Relaxed surfaces of SbSeO3F3 (R-3m)

Miller indices refer to the conventional cell with roughly a = 5.5 Å, c = 29.1 Å. A slab's termination, or an adsorbate's site, needn't be the most stable one. Unless it was free, the lattice is the bulk crystal's, which may come from another functional.

A (0001) slab (12 F, 12 O, 4 Sb and 4 Se atoms), relaxed in r2SCAN+rVV10 with the first 16 atoms held:
32
Lattice="5.4396 0 0 -2.7198 4.7108 0 0 0 30.9433" pbc="T T F"
O 0 1.647 12.061
O -1.294 3.887 12.061
O 1.294 3.887 12.061
Se 0 3.141 12.927
Sb 0 0 13.2
F 1.339 0.773 14.275
F 4.101 0.773 14.275
F 2.72 3.165 14.275
F -1.339 2.368 16.668
F 1.339 2.368 16.668
F 0 4.687 16.668
Sb 0 3.141 17.744
Se 0 0 18.016
O 0 1.494 18.882
O -1.426 3.964 18.882
O 1.426 3.964 18.882
F 0 1.55 7.126
F -1.377 3.936 7.126
F 1.377 3.936 7.126
Sb 0 0 8.195
Se 2.72 1.57 8.477
O 1.424 0.822 9.339
O 4.015 0.822 9.339
O 2.72 3.066 9.339
O 2.72 0.075 21.604
O 1.424 2.318 21.604
O 4.015 2.318 21.604
Se 2.72 1.57 22.466
Sb 0 3.141 22.748
F 0 1.59 23.817
F -1.343 3.916 23.817
F 1.343 3.916 23.817

A (0001) slab (12 F, 12 O, 4 Sb and 4 Se atoms), relaxed in r2SCAN+rVV10 with the first 16 atoms held:
32
Lattice="5.4396 0 0 -2.7198 4.7108 0 0 0 30.6289" pbc="T T F"
F -1.339 2.368 11.747
F 1.339 2.368 11.747
F 0 4.687 11.747
Sb 0 3.141 12.822
Se 0 0 13.094
O 0 1.494 13.961
O -1.426 3.964 13.961
O 1.426 3.964 13.961
O 2.72 0.077 16.668
O 1.426 2.317 16.668
O 4.013 2.317 16.668
Se 2.72 1.57 17.534
Sb 0 3.141 17.807
F 0 1.594 18.882
F -1.339 3.914 18.882
F 1.339 3.914 18.882
O 0 1.646 7.134
O -1.294 3.888 7.134
O 1.294 3.888 7.134
Se 0 3.141 7.999
Sb 0 0 8.272
F 1.339 0.773 9.348
F 4.101 0.773 9.348
F 2.72 3.165 9.348
F 1.381 0.797 21.281
F 4.059 0.797 21.281
F 2.72 3.116 21.281
Sb 2.72 1.57 22.357
Se 0 3.141 22.63
O -1.294 2.393 23.495
O 1.294 2.393 23.495
O 0 4.635 23.495
